Relaxed structures: P63/mmc NiAs(10-11) on P63/mmc MnAs(10-10)

2 cells of NiAs(10-11) on 2 of MnAs(10-10), with [1-210] along [1-210]; the film is strained by +4.0% and −3.4% in the plane and +0.1% along its normal. The learned potential PET-MAD placed the film on the substrate, for up to three pairs of terminations. DFT then relaxed up to 6 Å on each side of the interface, with the rest of the substrate held and the rest of the film rigid, and the same atoms of each slab alone.

The interface (36 As, 16 Mn and 20 Ni atoms), relaxed in r2SCAN+rVV10:
72
Lattice="3.736 0 0 0 11.3716 0 0 0 38.4" pbc="T T F"
As 0 1.421 6.851
As 0 7.107 6.851
Mn 1.868 0 7.929
Mn 1.868 2.843 7.929
Mn 1.868 5.686 7.929
Mn 1.868 8.529 7.929
As 0 4.264 9.008
As 0 9.95 9.008
As 1.868 1.421 10.086
As 1.868 7.107 10.086
Mn 0 0 11.165
Mn 0 2.843 11.165
Mn 0 5.686 11.165
Mn 0 8.529 11.165
As 1.868 4.264 12.243
As 1.868 9.95 12.243
As 0 1.421 13.322
As 0 7.107 13.322
Mn 1.851 -0.001 14.409
Mn 1.878 2.843 14.364
Mn 1.885 5.684 14.409
Mn 1.858 8.529 14.365
As 0.021 4.202 15.449
As 3.715 9.889 15.449
As 1.843 1.514 16.559
As 1.893 7.2 16.559
Mn 3.598 0.032 17.433
Mn 0.139 5.717 17.432
Mn 0.122 2.818 17.844
Mn 3.615 8.503 17.844
As 2.077 4.431 18.546
As 1.659 10.116 18.546
Ni 1.109 0.825 19.554
Ni 2.626 6.511 19.554
As 0.818 2.85 20.613
As 2.917 8.535 20.614
Ni 2.633 4.383 20.874
Ni 1.103 10.068 20.874
As 2.974 0.271 20.985
As 0.762 5.958 20.985
Ni 2.79 2.329 22.173
Ni 0.944 8.016 22.175
As 2.769 4.446 23.282
As 0.966 10.132 23.282
Ni 2.827 0.298 23.497
Ni 0.907 5.984 23.497
As 0.941 1.814 23.628
As 2.794 7.499 23.629
Ni 0.91 3.89 24.761
Ni 2.824 9.576 24.761
As 2.802 0.302 25.893
As 0.934 5.988 25.893
Ni 0.935 1.837 26.091
Ni 2.803 7.522 26.091
As 2.802 3.375 26.287
As 0.934 9.061 26.287
Ni 2.807 5.473 27.364
Ni 0.939 11.159 27.364
As 0.926 1.843 28.602
As 2.795 7.529 28.602
Ni 2.798 3.429 28.716
Ni 0.93 9.114 28.716
As 0.934 4.98 28.84
As 2.802 10.666 28.84
Ni 2.795 1.365 30.059
Ni 0.927 7.051 30.059
Ni 0.923 4.861 31.124
Ni 2.791 10.546 31.124
As 2.792 3.501 31.181
As 0.924 9.186 31.181
As 0.923 0.627 31.526
As 2.791 6.313 31.526

The strained slab of P63/mmc NiAs(10-11) alone (20 As and 20 Ni atoms), relaxed in r2SCAN+rVV10:
40
Lattice="3.736 0 0 0 11.3716 0 0 0 25.6" pbc="T T F"
Ni 0.939 0.898 7.006
Ni 2.805 6.585 7.009
As 0.938 3.014 7.603
As 2.808 8.702 7.601
As 2.807 0.144 7.999
As 0.937 5.829 7.999
Ni 2.805 4.378 8.084
Ni 0.94 10.065 8.084
Ni 2.809 2.25 9.195
Ni 0.937 7.935 9.193
As 2.807 4.279 10.421
As 0.94 9.964 10.42
Ni 2.808 0.145 10.469
Ni 0.94 5.832 10.47
As 0.941 1.711 10.656
As 2.807 7.397 10.655
Ni 0.939 3.804 11.858
Ni 2.807 9.49 11.858
As 2.809 0.221 12.938
As 0.941 5.907 12.938
Ni 0.942 1.756 13.136
Ni 2.81 7.441 13.136
As 2.808 3.294 13.332
As 0.94 8.98 13.332
Ni 2.814 5.392 14.409
Ni 0.946 11.078 14.409
As 0.933 1.762 15.646
As 2.801 7.448 15.646
Ni 2.804 3.348 15.761
Ni 0.936 9.034 15.761
As 0.941 4.899 15.885
As 2.809 10.585 15.885
Ni 2.802 1.284 17.104
Ni 0.934 6.97 17.104
As 2.799 3.42 18.226
Ni 0.93 4.78 18.169
As 0.93 9.105 18.226
Ni 2.798 10.466 18.169
As 0.93 0.546 18.571
As 2.798 6.232 18.571

The interface (36 As, 16 Mn and 20 Ni atoms), relaxed in r2SCAN+rVV10:
72
Lattice="3.736 0 0 0 11.3716 0 0 0 38.4" pbc="T T F"
As 0 1.421 6.644
As 0 7.107 6.644
Mn 1.868 0 7.723
Mn 1.868 2.843 7.723
Mn 1.868 5.686 7.723
Mn 1.868 8.529 7.723
As 0 4.264 8.801
As 0 9.95 8.801
As 1.868 1.421 9.88
As 1.868 7.107 9.88
Mn 0 0 10.958
Mn 0 2.843 10.958
Mn 0 5.686 10.958
Mn 0 8.529 10.958
As 1.868 4.264 12.037
As 1.868 9.95 12.037
As 0 1.421 13.115
As 0 7.107 13.115
Mn 1.865 2.837 14.198
Mn 1.865 5.678 14.184
Mn 1.87 8.523 14.198
Mn 1.87 11.364 14.183
As 3.731 4.264 15.292
As 0.004 9.949 15.292
As 1.893 1.385 16.348
As 1.84 7.071 16.348
Mn 0.005 2.776 17.436
Mn 3.728 8.462 17.437
Mn 0.049 0.002 17.48
Mn 3.684 5.687 17.48
As 1.879 4.215 18.367
As 1.853 9.902 18.367
As 0.55 1.394 19.721
As 3.18 7.081 19.719
Ni 2.436 2.851 20.233
Ni 1.294 8.536 20.232
As 0.566 4.232 20.7
As 3.163 9.917 20.7
Ni 2.955 0.71 21.547
Ni 0.768 6.396 21.548
As 2.74 2.783 22.727
As 0.979 8.468 22.728
Ni 0.863 4.382 23.036
Ni 2.855 10.067 23.035
As 1.018 0.237 23.098
As 2.703 5.923 23.098
Ni 0.92 2.276 24.28
Ni 2.799 7.962 24.281
As 0.926 4.371 25.399
As 2.794 10.057 25.399
Ni 0.927 0.22 25.598
Ni 2.796 5.906 25.598
As 2.794 1.758 25.794
As 0.926 7.444 25.794
Ni 2.798 3.858 26.921
Ni 0.93 9.543 26.921
As 0.924 0.269 28.052
As 2.792 5.955 28.052
Ni 2.797 1.814 28.255
As 0.927 3.372 28.347
Ni 0.929 7.5 28.255
As 2.796 9.057 28.347
Ni 0.919 5.423 29.526
Ni 2.788 11.108 29.526
As 2.794 1.843 30.71
Ni 0.929 3.321 30.682
As 0.926 7.529 30.71
Ni 2.797 9.006 30.682
As 2.796 4.676 31.136
As 0.928 10.361 31.136
Ni 0.926 1.104 31.723
Ni 2.795 6.79 31.723

The strained slab of P63/mmc NiAs(10-11) alone (20 As and 20 Ni atoms), relaxed in r2SCAN+rVV10:
40
Lattice="3.736 0 0 0 11.3716 0 0 0 25.6" pbc="T T F"
As 0.923 1.504 7.001
As 2.792 7.19 7.001
As 0.923 4.295 7.324
As 2.792 9.98 7.324
Ni 2.791 2.943 7.464
Ni 0.924 8.629 7.464
Ni 2.792 0.721 8.448
Ni 0.923 6.407 8.448
As 2.792 2.754 9.74
As 0.924 8.44 9.74
Ni 0.925 4.317 9.791
Ni 2.792 10.003 9.791
As 0.924 0.199 9.927
As 2.792 5.885 9.927
Ni 0.924 2.264 11.183
Ni 2.792 7.95 11.183
As 0.925 4.362 12.26
As 2.793 10.048 12.26
Ni 0.926 0.211 12.458
Ni 2.794 5.897 12.458
As 2.793 1.75 12.654
As 0.925 7.435 12.654
Ni 2.796 3.849 13.781
Ni 0.928 9.535 13.781
As 0.923 0.261 14.912
As 2.791 5.947 14.912
Ni 2.796 1.806 15.115
Ni 0.928 7.491 15.115
As 0.926 3.363 15.207
As 2.794 9.049 15.207
Ni 0.918 5.414 16.386
Ni 2.786 11.1 16.386
Ni 0.928 3.312 17.542
Ni 2.796 8.998 17.542
As 2.793 1.834 17.571
As 0.925 7.52 17.571
As 2.795 4.667 17.996
As 0.927 10.353 17.996
Ni 0.925 1.095 18.584
Ni 2.793 6.781 18.584
